Relaxed point defects in TiAl3 (I4/mmm)

Each is one defect in a periodic cell, named by the atoms that it adds and removes. Nearby atoms may have rearranged, and its site needn't be the most stable one. Unless it was free, the lattice is the bulk crystal's, which may come from another functional.

One Ti vacancy (Al60Ti19), relaxed in r2SCAN:
79
Lattice="-1.9265 1.9265 -16.8036 9.6326 -5.7796 16.8036 -1.9265 -9.6326 16.8036" pbc="T T T"
Al -1.926 -0.027 -12.644
Ti -0.007 0.003 -10.545
Ti -1.927 -1.925 -6.268
Ti 1.926 -1.926 -6.268
Al 0 0 -6.295
Al -0.002 -1.93 -4.153
Al -1.925 -3.853 -4.149
Al 3.853 -1.926 -4.148
Al -1.933 -5.792 -2.082
Al 1.913 -1.918 -2.081
Ti -0.013 -3.873 -1.957
Ti 3.832 -3.837 -1.958
Ti -0.001 0.002 -1.974
Al -0.012 -5.792 0.009
Al 1.914 -3.841 0.01
Al 5.807 -3.847 0.009
Al -0.005 -1.9 0.008
Al 3.853 -1.927 0.02
Ti -0.002 -3.856 1.96
Ti 3.853 -3.853 1.959
Al -1.991 -5.844 2.08
Al 1.927 -5.78 2.1
Al 1.863 -1.862 2.079
Al 1.91 -7.707 4.147
Al 0 -5.763 4.146
Al 3.853 -5.795 4.147
Al 1.942 -3.854 4.146
Al -1.9 -7.707 4.161
Al 5.752 -3.854 4.16
Al 0.002 -7.71 6.279
Al 3.857 -7.704 6.279
Ti 1.926 -5.779 6.277
Ti 5.782 -5.772 6.26
Al -0.005 -3.855 6.279
Al 3.851 -3.849 6.278
Al 0 -9.632 8.398
Al -1.929 -7.709 8.394
Al 1.932 -7.706 8.398
Al 5.779 -7.706 8.398
Al 0.001 -5.785 8.4
Al 3.852 -5.773 8.399
Al 7.704 -5.777 8.394
Al 1.921 -3.853 8.397
Al 5.781 -3.852 8.396
Al 1.928 -9.634 10.511
Al 5.78 -9.633 10.512
Ti 0 -7.709 10.536
Ti 3.854 -7.707 10.536
Al 1.926 -5.78 10.513
Al 5.779 -5.778 10.51
Al 0.004 -9.634 12.651
Al 3.855 -9.631 12.659
Al 1.928 -7.706 12.659
Al 5.778 -7.706 12.658
Al 3.854 -5.779 12.658
Al 7.703 -5.777 12.651
Al 3.866 -11.565 14.721
Al 3.854 -7.705 14.723
Al 7.713 -7.693 14.723
Ti 1.947 -9.646 14.845
Ti 5.794 -9.611 14.848
Al 5.786 -11.586 16.813
Al -0.026 -9.639 16.813
Al 3.865 -9.645 16.813
Al 7.706 -9.632 16.824
Al 5.792 -7.694 16.814
Ti 1.928 -9.636 18.763
Ti 5.782 -9.634 18.763
Al 3.915 -11.624 18.883
Al 7.772 -7.644 18.883
Al 1.927 -11.559 20.934
Al 7.705 -9.633 20.934
Al 5.78 -11.532 20.963
Al 5.779 -13.486 23.051
Ti 3.86 -11.562 23.063
Ti 7.702 -11.566 23.064
Al 5.782 -11.561 25.199
Ti 5.782 -13.486 27.336
Al 7.707 -13.484 29.454

One Al vacancy (Al59Ti20), relaxed in r2SCAN:
79
Lattice="-1.9265 1.9265 -16.8036 9.6326 -5.7796 16.8036 -1.9265 -9.6326 16.8036" pbc="T T T"
Al -1.925 0.001 -12.658
Ti -0.002 0 -10.539
Al 0 -1.926 -8.398
Ti -1.926 -1.926 -6.265
Ti 1.928 -1.926 -6.264
Al -0.002 0.004 -6.266
Al -1.923 -3.849 -4.15
Al 0.002 -1.929 -4.151
Al 3.864 -1.927 -4.108
Al -1.963 -5.767 -2.094
Al 1.963 -1.937 -2.093
Ti -0.001 -3.852 -1.961
Ti 3.82 -3.891 -1.953
Ti 0.039 -0.032 -1.954
Al -0.003 -5.782 -0.005
Al 1.928 -3.856 -0.006
Al 5.783 -3.829 -0.045
Al 0.004 -1.924 -0.005
Ti 0.001 -3.855 1.95
Ti 3.859 -3.851 1.947
Al -1.932 -5.78 2.077
Al 1.926 -5.786 2.078
Al 1.932 -1.928 2.077
Al -1.927 -7.707 4.146
Al 0.001 -5.781 4.145
Al 3.853 -5.779 4.146
Al 1.927 -3.854 4.145
Al 5.778 -3.854 4.15
Al 1.926 -7.707 4.15
Al -0.001 -7.706 6.295
Al 3.853 -7.706 6.296
Ti 1.926 -5.779 6.262
Ti 5.78 -5.779 6.264
Al -0.001 -3.853 6.294
Al 3.853 -3.853 6.296
Al 0 -9.633 8.408
Al 3.853 -9.632 8.41
Al -1.927 -7.706 8.41
Al 1.926 -7.707 8.406
Al 5.779 -7.706 8.408
Al -0.001 -5.779 8.406
Al 3.854 -5.779 8.407
Al 7.707 -5.778 8.411
Al 5.78 -3.853 8.41
Al 1.93 -9.636 10.538
Al 5.776 -9.636 10.538
Ti 0 -7.707 10.539
Ti 3.855 -7.707 10.539
Al 1.927 -5.78 10.523
Al 5.783 -5.776 10.538
Al 0 -9.631 12.656
Al 3.854 -9.644 12.695
Al 1.924 -7.704 12.653
Al 5.779 -7.707 12.656
Al 3.851 -5.781 12.653
Al 7.707 -5.767 12.696
Al 3.842 -7.742 14.709
Al 7.717 -7.668 14.71
Ti 1.887 -9.598 14.849
Ti 5.812 -9.591 14.85
Al 1.95 -11.562 16.759
Al 5.756 -11.556 16.757
Al 3.849 -9.657 16.758
Al 0 -9.633 16.8
Al 7.704 -9.629 16.798
Al 5.779 -7.706 16.8
Ti 5.773 -9.637 18.749
Ti 5.777 -13.481 18.75
Ti 1.929 -9.641 18.751
Al 3.853 -11.56 18.899
Al 7.706 -7.701 18.881
Al 7.704 -9.633 20.948
Al 1.926 -11.558 20.954
Al 5.78 -11.56 20.954
Al 5.78 -13.486 23.103
Ti 3.853 -11.559 23.07
Ti 7.705 -11.559 23.068
Ti 5.781 -13.486 27.371
Al 7.694 -13.485 29.499
